Relaxed structures from a DFT study of these cases:
- an O vacancy with 2 Y in place of 2 Hf beside it near the interface of amorphous HfO2 on amorphous InGaZnO4
- an O vacancy near the interface of amorphous HfO2 on amorphous InGaZnO4

They can include metastable forms and reference structures, such as a clean host or a free molecule. Learned potentials proposed many of the starting structures, and made any amorphous part.

A periodic cell (Ga20Hf38In20O159Y2Zn20), relaxed in r2SCAN:
259
Lattice="11 0 0 0 11 0 0 0 26.3517" pbc="T T T"
O 7.885 1.158 0.064
O 6.006 8.474 0.153
In 1.675 9.403 0.257
O 4.296 5.788 0.439
O 5.186 0.152 0.471
Ga 0.786 4.393 0.726
O 3.383 8.348 0.688
O 10.317 5.652 0.867
Zn 5.199 2.091 1.011
In 9.576 2.146 0.954
O 0.151 8.013 1.166
Zn 6.882 7.49 1.619
O 7.61 9.865 1.551
O 7.117 5.449 1.681
In 4.849 9.62 1.83
In 1.86 1.11 1.907
In 9.645 9.542 1.927
O 0.705 10.344 1.899
O 0.65 2.854 1.961
O 1.758 5.394 2.036
Zn 7.243 0.661 2.119
O 3.614 2.249 2.22
Ga 8.939 5.554 2.2
In 3.578 6.642 2.205
O 8.682 7.472 2.348
O 6.574 2.46 2.366
Ga 0.601 6.835 2.537
O 9.182 3.721 2.628
O 9.221 0.93 2.741
O 5.267 7.784 2.843
O 3.212 10.568 2.764
Zn 2.937 3.872 2.939
Zn 6.17 4.232 2.939
O 1.973 7.868 3.159
O 5.821 10.9 3.427
O 4.501 4.945 3.493
Ga 1.725 9.689 3.561
Zn 4.241 1.048 3.728
O 10.393 5.973 3.667
In 0.035 3.875 3.79
Zn 8.185 2.458 3.869
O 10.178 9.258 3.981
O 1.209 0.614 4.136
O 1.916 3.964 4.606
O 7.507 5.939 4.58
In 8.991 7.566 4.601
In 10.191 0.308 4.657
In 5.623 7.063 4.8
Ga 6.748 10.308 4.882
O 6.789 3.169 5.045
O 7.14 8.566 5.038
O 3.521 6.64 5.093
O 10.113 2.643 5.186
O 8.158 0.526 5.292
O 2.361 9.52 5.326
O 3.734 1.873 5.436
In 3.548 4.608 5.701
Ga 7.189 4.72 5.925
In 2.08 0.538 6.109
Zn 5.491 2.032 6.112
Ga 2.904 7.982 6.13
O 5.812 10.997 6.317
O 5.504 5.362 6.417
O 0.033 10.598 6.54
O 9.747 7.461 6.598
O 4.698 8.301 6.75
Ga 10.626 3.081 6.916
Zn 0.186 8.701 7.025
Ga 7.876 0.897 7.104
O 8.348 4.78 7.345
O 1.726 7.488 7.434
O 1 1.887 7.482
O 0.047 4.783 7.479
Ga 4.792 9.991 7.486
O 6.609 2.125 7.698
O 9.305 2.074 7.796
O 3.084 4.32 7.806
Ga 9.664 6.05 7.762
Zn 5.39 6.789 7.782
O 3.062 10.565 7.786
O 8.551 10.534 8.122
Zn 1.673 5.685 8.22
In 10.518 0.368 8.475
O 7.12 7.074 8.64
Zn 2.238 2.654 8.686
In 7.915 3.403 8.925
O 0.46 9.457 9.012
O 5.832 10.209 8.969
In 7.575 8.996 9.104
O 4.116 2.317 9.211
Zn 5.752 1.179 9.348
O 4.437 6.136 9.336
Ga 2.315 9.74 9.338
Ga 4.424 4.215 9.374
O 10.068 6.728 9.494
O 3.784 8.701 9.795
O 6.255 4.291 9.949
O 1.89 5.758 10.207
O 7.363 1.848 10.302
O 9.353 4.043 10.28
Ga 10.761 8.288 10.396
O 2.245 0.173 10.451
O 10.232 0.873 10.522
O 1.381 2.763 10.508
In 6.288 6.387 10.523
Ga 3.152 7.101 10.598
O 9.071 9.285 10.611
O 6.483 8.531 11.045
Ga 4.958 9.686 10.988
Ga 9.733 5.705 11.106
O 1.583 8.244 11.102
O 5.229 0.496 11.182
In 3.491 1.657 11.243
O 3.732 3.923 11.185
In 8.343 0.355 11.312
Ga 1.779 4.322 11.357
Zn 0.786 0.172 11.601
In 10.301 2.707 11.609
Zn 6.89 3.085 11.808
O 7.985 6.027 11.751
O 4.456 6.535 11.933
O 10.287 7.363 12.121
O 10.996 4.672 12.182
In 8.372 8.425 12.471
O 4.12 9.219 12.59
O 0.077 9.774 12.716
O 8.423 2.115 12.751
Ga 4.151 4.872 12.784
Ga 1.063 8.224 12.937
O 0.482 1.615 13.069
O 5.875 4.158 13.058
O 8.017 10.466 13.12
O 3.283 0.967 13.245
O 2.379 3.835 13.255
Zn 5.319 7.944 13.303
Zn 7.203 5.735 13.515
O 1.893 6.693 13.584
O 7.097 7.624 13.818
Zn 3.502 10.163 14.116
Zn 10.821 10.962 14.114
Y 0.693 5.027 14.297
Hf 2.112 2.045 14.38
Hf 7.923 0.985 14.613
O 4.198 5.52 14.573
O 1.857 8.919 14.752
O 6.228 2.271 15.091
O 4.697 8.126 15.207
O 7.121 5.14 15.317
Hf 2.972 7.148 15.32
O 9.5 0.057 15.438
Hf 5.412 4.137 15.4
O 9.07 2.478 15.488
O 1.182 0.467 15.573
O 0.807 3.081 15.617
O 10.39 6.028 15.694
O 3.612 2.708 15.761
O 6.616 10.841 15.819
O 4.009 10.563 15.953
O 1.975 5.482 16.104
Y 8.942 4.488 16.206
Hf 5.087 1.16 16.366
Hf 10.534 1.536 16.648
Hf 5.711 9.105 16.669
Hf 1.162 9.712 16.766
O 7.383 8.052 16.977
O 2.234 7.891 17.128
O 10.653 8.273 17.152
Hf 1.989 3.625 17.395
O 5.412 4.49 17.355
Hf 0.519 6.419 17.402
O 10.905 4.314 17.62
O 10.577 10.745 17.77
O 4.903 7.533 17.857
O 5.869 1.627 18.087
O 1.089 1.96 18.146
O 8.133 4.844 18.083
O 9.356 2.101 18.216
Hf 6.606 6.279 18.225
Hf 8.923 8.82 18.16
O 2.341 10.352 18.203
O 3.407 2.639 18.474
O 5.157 10.012 18.504
O 2.072 5.31 18.64
O 7.957 10.519 18.561
Hf 3.482 8.626 19.02
Hf 5.204 3.385 19.184
Hf 9.761 3.908 19.284
O 10.506 6.213 19.267
O 8.011 7.347 19.293
Hf 9.605 0.512 19.554
Hf 2.537 0.982 19.575
O 1.604 7.932 19.719
Hf 6.267 0.322 19.782
O 5.707 5.491 19.773
O 9.944 9.101 19.938
O 6.826 2.657 20.202
O 4.539 1.355 20.36
Hf 1.295 5.908 20.391
O 0.502 0.323 20.49
O 8.613 4.886 20.593
O 2.952 10.088 20.572
O 9.691 2.288 20.672
O 0.384 4.119 20.672
O 4.204 7.753 20.682
O 8.077 0.269 20.922
O 4.197 3.925 20.861
Hf 9.187 6.792 20.942
Hf 0.732 9.288 21.034
O 2.226 2.104 21.302
O 5.947 10.024 21.463
Hf 4.601 5.85 21.64
Hf 0.336 2.322 21.838
Hf 7.466 3.682 21.78
O 0.079 7.135 21.75
O 7.881 7.94 21.916
O 2.478 6.049 21.991
Hf 4.076 2.427 22.321
O 6.445 5.338 22.322
Hf 4.116 9.336 22.255
Hf 7.855 9.896 22.407
O 2.024 8.813 22.587
O 10.054 9.667 22.55
O 3.99 0.329 22.847
O 6.11 2.532 22.913
O 8.88 5.729 22.899
O 5.016 7.504 23.112
O 8.72 2.938 23.195
O 4.067 4.39 23.238
O 0.566 0.897 23.426
O 0.38 3.48 23.5
Hf 1.466 7.087 23.461
Hf 7.194 6.838 23.613
O 8.493 0.211 24.017
O 7.184 8.885 24.138
O 3.2 2.207 24.299
Hf 9.657 4.481 24.316
Hf 10.368 10.491 24.379
O 3.906 9.373 24.525
O 6.095 0.401 24.576
Hf 7.317 2.061 24.555
O 0.033 6.107 24.584
O 2.876 6.457 24.712
Hf 4.097 0.339 24.883
O 5.82 5.948 24.907
O 0.578 8.706 24.897
Hf 1.156 2.141 24.983
Hf 3.924 4.426 25.196
O 8.414 6.516 25.299
Hf 4.509 7.517 25.33
O 8.127 3.751 25.48
O 5.479 3.158 25.762
Hf 7.232 10.114 25.82
O 10.797 0.845 25.922
O 10.652 3.382 25.912
Hf 10.107 7.346 25.877
O 9.268 9.335 25.912
O 2.172 3.772 26.012
O 2.358 0.468 26.133
Zn 6.738 4.865 26.244

A periodic cell (Ga20Hf38In20O159Y2Zn20, charge +1, net moment 1 μB), relaxed in r2SCAN:
259
Lattice="11 0 0 0 11 0 0 0 26.3517" pbc="T T T"
O 7.843 1.056 0.055
O 6.008 8.409 0.123
In 1.708 9.357 0.24
O 5.172 0.101 0.46
O 4.336 5.729 0.486
Ga 0.901 4.402 0.72
O 3.386 8.255 0.744
In 9.473 2.22 0.864
Zn 5.231 2.049 0.989
O 10.405 5.667 0.962
O 0.176 8.042 1.116
Zn 6.981 7.55 1.612
O 7.598 9.793 1.559
O 7.162 5.461 1.716
In 4.818 9.597 1.823
O 0.719 10.359 1.844
In 1.87 1.088 1.912
O 1.91 5.484 1.924
In 9.677 9.62 1.864
O 0.858 2.958 2.039
Zn 7.249 0.625 2.061
O 3.67 2.165 2.197
O 6.652 2.47 2.297
Ga 8.971 5.558 2.296
O 8.786 7.5 2.334
Ga 0.596 6.791 2.424
In 3.582 6.714 2.486
O 9.24 0.911 2.646
O 9.235 3.698 2.636
O 5.37 7.805 2.83
O 3.166 10.457 2.836
Zn 2.902 3.789 2.868
Zn 6.157 4.221 2.895
O 1.867 7.865 3.2
O 5.823 10.904 3.385
O 4.473 4.878 3.453
Ga 1.542 9.669 3.589
Zn 4.186 0.946 3.718
O 10.454 5.964 3.67
Zn 8.141 2.474 3.811
In 0.084 3.884 3.825
O 10.331 9.353 3.935
O 1.198 0.665 4.107
O 7.672 6.042 4.509
In 10.171 0.426 4.62
O 1.982 4.078 4.577
In 9.154 7.647 4.551
In 5.821 7.255 4.806
Ga 6.827 10.413 4.814
O 3.669 6.833 4.882
O 6.746 3.303 4.965
O 7.326 8.705 5.013
O 8.149 0.707 5.228
O 10.174 2.667 5.215
O 3.701 1.768 5.386
O 2.064 9.481 5.437
In 3.654 4.796 5.554
Ga 7.26 4.836 5.827
Zn 5.419 2.161 6
In 1.998 0.64 6.1
Ga 2.959 8.015 6.068
O 5.934 0.087 6.293
O 5.626 5.615 6.286
O 9.889 7.547 6.536
O 10.935 10.744 6.522
O 4.736 8.44 6.672
Zn 0.372 8.82 6.81
Ga 10.597 3.085 6.967
Ga 7.726 0.963 7.081
O 8.345 4.893 7.307
O 1.807 7.444 7.366
Ga 4.848 10.121 7.426
O 0.052 4.792 7.457
O 0.961 1.925 7.606
O 6.436 2.238 7.632
O 3.268 4.475 7.581
Ga 9.734 6.114 7.642
Zn 5.49 6.926 7.738
O 3.126 10.735 7.712
O 9.172 2.157 7.771
Zn 1.735 5.617 8.086
O 8.439 10.603 8.105
In 10.371 0.415 8.472
O 7.166 7.202 8.665
In 7.698 3.509 8.807
O 0.57 9.573 8.903
O 5.741 10.367 8.985
Zn 2.051 2.248 9.118
O 4.433 6.403 9.243
In 7.539 9.126 9.215
Ga 4.183 4.476 9.279
Ga 2.371 9.998 9.255
Zn 5.511 1.336 9.361
O 10.192 6.683 9.414
O 3.933 2.584 9.496
O 6.061 4.463 9.917
O 3.622 8.882 9.971
O 2.283 5.407 10.089
Ga 10.865 8.339 10.133
O 7.168 1.962 10.187
O 2.205 0.475 10.321
O 8.962 4.012 10.371
O 10.037 0.915 10.506
In 6.267 6.554 10.538
Ga 3.112 7.115 10.533
O 9.22 9.054 10.603
O 1.126 2.799 10.755
Ga 9.579 5.671 10.863
O 6.454 8.71 11.038
O 1.389 7.873 11.072
Ga 4.903 9.769 11.084
In 8.1 0.537 11.304
O 5.191 0.583 11.285
Zn 0.753 0.434 11.595
In 3.538 1.768 11.566
Ga 1.697 4.336 11.568
In 10.112 2.789 11.683
Zn 6.863 3.315 11.667
O 8.09 6.361 11.698
O 3.578 3.885 11.815
O 4.502 6.706 11.843
O 10.82 4.896 11.981
In 8.621 8.445 12.587
O 0.289 9.855 12.554
O 8.093 2.153 12.759
Ga 4.352 5.172 12.833
O 4.166 9.387 12.756
O 6.082 4.462 13.007
Ga 1.076 8.237 12.979
O 7.932 10.447 12.991
O 10.932 1.536 13.147
O 10.379 7.401 13.152
O 2.731 0.965 13.28
O 1.55 3.818 13.45
O 2.154 6.7 13.454
Zn 5.492 8.331 13.511
Zn 7.401 5.89 13.572
O 7.189 7.738 13.877
Zn 10.427 10.723 13.971
Y 0.374 5.59 14.119
Zn 3.256 10.264 14.18
Hf 1.538 2.115 14.438
Hf 7.482 0.86 14.573
O 4.282 5.462 14.664
O 1.828 8.79 14.78
O 5.699 2.197 15.027
O 7.428 5.001 15.272
Hf 3.032 7.085 15.329
O 9.071 10.776 15.314
Hf 5.673 4.168 15.36
O 4.738 8.168 15.354
O 0.749 0.274 15.506
O 8.488 2.175 15.645
O 6.165 10.784 15.74
O 3.001 2.594 15.832
O 0.214 2.795 15.89
O 10.249 5.958 15.912
O 1.82 5.545 15.986
O 3.42 10.682 16.062
Y 9.143 4.155 16.346
Hf 10.075 1.133 16.516
Hf 4.58 1.223 16.508
Hf 1.304 9.68 16.743
Hf 5.851 9.021 16.808
O 7.503 7.975 17.006
O 2.405 7.86 17.174
O 10.799 8.233 17.173
O 5.524 4.365 17.318
Hf 0.568 6.345 17.423
Hf 1.833 3.38 17.462
O 10.967 4.308 17.775
O 10.492 10.601 17.813
O 5.897 1.497 18.031
O 5.055 7.434 17.974
O 9.397 2.053 18.228
O 8.229 4.72 18.151
Hf 9.056 8.748 18.177
O 3.534 2.318 18.256
Hf 6.749 6.175 18.295
O 2.273 10.252 18.36
O 5.112 9.951 18.532
O 7.975 10.414 18.536
O 1.107 1.934 18.591
O 2.174 5.134 18.642
Hf 3.529 8.512 19.036
Hf 5.248 3.243 19.124
O 8.107 7.262 19.324
Hf 9.823 3.845 19.377
O 10.579 6.138 19.374
Hf 9.672 0.467 19.592
Hf 2.573 0.861 19.642
Hf 6.317 0.262 19.734
O 5.84 5.328 19.817
O 1.679 7.796 19.754
O 9.998 8.95 20.002
O 6.858 2.542 20.157
O 4.577 1.282 20.368
Hf 1.386 5.775 20.384
O 0.498 0.201 20.61
O 2.983 9.951 20.643
O 9.707 2.211 20.731
O 8.679 4.83 20.706
O 4.277 7.637 20.721
O 4.196 3.829 20.786
O 0.435 4.035 20.779
O 8.118 0.18 20.894
Hf 9.27 6.757 20.996
Hf 0.808 9.158 21.061
O 2.27 1.997 21.36
O 5.977 9.959 21.465
Hf 4.65 5.738 21.612
Hf 7.444 3.6 21.744
O 0.161 7.062 21.81
Hf 0.383 2.213 21.855
O 7.863 7.855 21.932
O 2.542 5.96 22.016
Hf 4.111 2.322 22.28
Hf 4.166 9.249 22.264
O 6.473 5.252 22.409
Hf 7.883 9.832 22.398
O 2.082 8.708 22.641
O 10.047 9.579 22.593
O 4.003 0.24 22.853
O 6.127 2.42 22.879
O 8.947 5.774 23.003
O 8.663 2.96 23.221
O 4.116 4.29 23.178
O 5.071 7.415 23.192
O 0.622 0.823 23.472
O 0.376 3.389 23.528
Hf 1.502 6.987 23.474
Hf 7.219 6.798 23.629
O 8.505 0.187 23.992
O 7.247 8.822 24.145
O 3.261 2.167 24.298
Hf 9.721 4.405 24.316
Hf 10.377 10.449 24.379
O 6.1 0.309 24.555
Hf 7.294 1.989 24.556
O 0.06 6.044 24.649
O 3.89 9.307 24.573
O 2.913 6.327 24.755
Hf 4.105 0.288 24.876
O 0.581 8.658 24.897
Hf 1.186 2.091 25.024
O 5.752 5.805 25.046
Hf 4.009 4.287 25.11
Hf 4.481 7.477 25.346
O 8.368 6.429 25.409
O 8.276 3.583 25.617
O 5.571 3.045 25.7
Hf 7.229 10.046 25.811
O 10.752 0.872 25.927
Hf 10.109 7.311 25.893
O 9.273 9.307 25.919
O 10.758 3.405 25.96
O 2.274 3.708 26.02
O 2.354 0.431 26.12
Zn 6.999 4.885 26.243

A periodic cell (Ga20Hf38In20O159Y2Zn20, charge +2), relaxed in r2SCAN:
259
Lattice="11 0 0 0 11 0 0 0 26.3517" pbc="T T T"
O 7.845 1.127 0.132
O 5.999 8.468 0.17
In 1.662 9.389 0.265
O 4.305 5.779 0.443
O 5.176 0.158 0.485
Ga 0.78 4.394 0.74
O 3.374 8.335 0.692
O 10.295 5.636 0.863
Zn 5.158 2.106 1.019
In 9.558 2.161 0.972
O 0.142 7.998 1.178
Zn 6.871 7.493 1.642
O 7.568 9.859 1.596
O 7.104 5.438 1.697
In 4.822 9.611 1.829
In 1.836 1.107 1.908
In 9.641 9.547 1.926
O 0.701 10.334 1.91
O 0.636 2.858 1.983
O 1.754 5.402 2.043
Zn 7.206 0.668 2.088
O 3.592 2.244 2.227
Ga 8.935 5.536 2.202
In 3.574 6.634 2.218
O 8.668 7.463 2.334
O 6.56 2.449 2.376
Ga 0.598 6.839 2.559
O 9.179 0.902 2.741
O 9.158 3.703 2.651
O 5.255 7.783 2.85
O 3.207 10.572 2.774
Zn 2.918 3.869 2.944
Zn 6.191 4.23 2.988
O 1.969 7.872 3.174
O 5.828 10.926 3.413
O 4.497 4.919 3.5
Ga 1.728 9.69 3.577
Zn 4.216 1.048 3.736
O 10.371 5.964 3.661
In 0.018 3.865 3.816
Zn 8.206 2.428 3.934
O 10.144 9.235 3.98
O 1.182 0.592 4.151
O 1.905 3.953 4.614
O 7.47 5.909 4.566
In 8.966 7.543 4.601
In 10.17 0.268 4.676
In 5.601 7.059 4.815
Ga 6.735 10.291 4.87
O 7.118 8.549 5.023
O 6.756 3.14 5.065
O 3.507 6.635 5.079
O 10.078 2.612 5.185
O 8.137 0.504 5.301
O 2.384 9.524 5.337
O 3.712 1.842 5.452
In 3.529 4.609 5.706
Ga 7.153 4.709 5.931
In 2.053 0.522 6.126
Zn 5.462 2.004 6.128
Ga 2.886 7.966 6.13
O 5.818 10.959 6.337
O 5.478 5.359 6.43
O 9.71 7.418 6.59
O 0.01 10.551 6.556
O 4.675 8.28 6.777
Ga 10.567 3.039 6.931
Zn 0.146 8.651 7.031
Ga 7.811 0.816 7.121
O 8.334 4.724 7.324
O 0.028 4.745 7.45
O 1.692 7.452 7.406
O 0.949 1.852 7.499
Ga 4.768 9.971 7.502
O 6.547 2.052 7.75
Ga 9.639 6.002 7.747
O 9.245 2.007 7.788
O 3.065 4.306 7.817
Zn 5.375 6.773 7.82
O 3.048 10.587 7.821
O 8.504 10.473 8.149
Zn 1.634 5.666 8.213
In 10.466 0.307 8.485
Zn 2.203 2.654 8.656
O 7.109 7.033 8.675
In 7.902 3.37 8.92
O 0.417 9.38 9.027
O 5.802 10.192 9.007
O 4.057 2.296 9.244
In 7.574 8.943 9.183
Ga 2.252 9.749 9.331
Zn 5.7 1.207 9.385
Ga 4.388 4.212 9.378
O 4.402 6.137 9.368
O 9.993 6.658 9.485
O 3.691 8.678 9.779
O 6.218 4.288 9.854
O 9.463 3.934 10.173
O 1.825 5.787 10.206
O 7.267 1.892 10.36
Ga 10.726 8.17 10.407
O 10.187 0.81 10.538
O 1.414 2.741 10.518
O 2.14 0.087 10.553
In 6.282 6.339 10.56
Ga 3.13 7.079 10.607
O 9.067 9.276 10.667
Ga 4.931 9.649 10.873
O 6.415 8.469 11.045
O 5.118 0.475 11.119
Ga 9.668 5.582 11.099
O 3.702 3.967 11.19
O 1.52 8.251 11.199
In 8.267 0.411 11.334
In 3.356 1.651 11.257
Ga 1.764 4.337 11.351
In 10.366 2.643 11.605
Zn 0.629 10.964 11.637
Zn 7.055 3.348 11.837
O 7.873 5.452 11.759
O 4.436 6.563 11.97
O 10.172 7.2 12.063
O 10.998 4.605 12.189
O 4.188 9.288 12.566
O 8.471 2.163 12.745
In 8.68 8.609 12.678
Ga 4.13 4.884 12.811
O 10.831 9.607 12.888
O 0.54 1.495 13.048
Ga 1.136 8.255 13.031
O 5.82 4.155 13.143
Zn 5.457 8.054 13.211
O 7.961 10.548 13.155
O 3.364 0.99 13.279
O 2.369 3.814 13.268
Zn 7.23 5.737 13.563
O 1.892 6.682 13.63
O 7.227 7.627 13.68
Zn 3.565 10.187 14.129
Zn 10.845 10.992 14.181
Y 0.688 5.017 14.316
Hf 2.15 2.046 14.396
Hf 7.932 1.056 14.647
O 4.162 5.526 14.61
O 1.927 8.964 14.699
O 4.76 8.155 15.108
O 6.274 2.313 15.158
Hf 3.022 7.154 15.331
Hf 5.402 4.156 15.409
O 7.081 5.237 15.386
O 9.489 0.102 15.477
O 9.114 2.54 15.487
O 1.192 0.471 15.608
O 0.84 3.075 15.627
O 10.384 6.05 15.694
O 3.633 2.709 15.771
O 6.628 10.869 15.832
O 4.036 10.563 15.981
O 1.973 5.497 16.12
Y 8.92 4.535 16.221
Hf 5.104 1.179 16.393
Hf 10.544 1.578 16.682
Hf 5.705 9.124 16.652
Hf 1.151 9.739 16.8
O 7.381 8.079 16.964
O 2.225 7.919 17.107
O 10.646 8.291 17.154
Hf 1.995 3.643 17.41
O 5.398 4.492 17.376
Hf 0.521 6.436 17.398
O 10.892 4.317 17.61
O 4.864 7.535 17.785
O 10.576 10.761 17.808
O 5.867 1.622 18.12
O 8.117 4.853 18.11
O 1.084 1.982 18.175
O 9.345 2.12 18.236
Hf 6.582 6.282 18.206
Hf 8.913 8.836 18.163
O 2.34 10.367 18.22
O 3.408 2.637 18.482
O 5.162 9.992 18.526
O 2.067 5.321 18.648
O 7.956 10.533 18.589
Hf 3.475 8.634 19.017
Hf 5.202 3.395 19.196
Hf 9.757 3.937 19.294
O 10.502 6.209 19.262
O 7.985 7.358 19.276
Hf 9.579 0.546 19.573
Hf 2.528 0.997 19.592
O 1.595 7.941 19.715
Hf 6.253 0.31 19.802
O 5.687 5.517 19.769
O 9.924 9.03 19.969
O 6.816 2.676 20.226
O 4.528 1.355 20.383
Hf 1.285 5.913 20.397
O 0.466 0.327 20.511
O 8.607 4.923 20.608
O 2.933 10.092 20.584
O 9.654 2.322 20.703
O 0.383 4.121 20.678
O 4.198 7.762 20.678
O 4.181 3.931 20.862
Hf 9.182 6.847 20.912
O 8.062 0.277 20.95
Hf 0.722 9.286 21.04
O 2.21 2.105 21.322
O 5.932 10.023 21.486
Hf 4.59 5.854 21.63
Hf 7.486 3.684 21.792
O 0.073 7.139 21.759
Hf 0.318 2.332 21.852
O 7.862 7.943 21.928
O 2.472 6.056 21.998
Hf 4.065 2.429 22.321
O 6.43 5.328 22.329
Hf 4.098 9.338 22.255
Hf 7.843 9.901 22.428
O 2.005 8.815 22.601
O 10.02 9.676 22.576
O 3.97 0.33 22.858
O 6.104 2.54 22.936
O 8.863 5.711 22.908
O 5.004 7.494 23.12
O 8.698 2.938 23.245
O 4.056 4.391 23.235
O 0.542 0.897 23.447
O 0.361 3.482 23.517
Hf 1.45 7.083 23.464
Hf 7.181 6.83 23.602
O 8.462 0.205 24.072
O 7.168 8.873 24.155
O 3.192 2.217 24.312
Hf 9.639 4.479 24.354
Hf 10.354 10.494 24.399
O 3.894 9.369 24.533
O 6.07 0.399 24.596
Hf 7.275 2.075 24.576
O 0.017 6.109 24.594
O 2.865 6.448 24.726
Hf 4.069 0.338 24.887
O 5.802 5.934 24.909
O 0.549 8.709 24.914
Hf 1.137 2.143 24.995
Hf 3.905 4.415 25.188
O 8.4 6.488 25.294
Hf 4.493 7.514 25.323
O 8.122 3.724 25.549
O 5.475 3.153 25.768
Hf 7.21 10.101 25.816
O 10.771 0.852 25.949
O 10.649 3.381 25.929
Hf 10.09 7.339 25.893
O 2.165 3.769 26.03
O 9.241 9.329 25.962
O 2.338 0.46 26.139
Zn 6.718 4.869 26.258
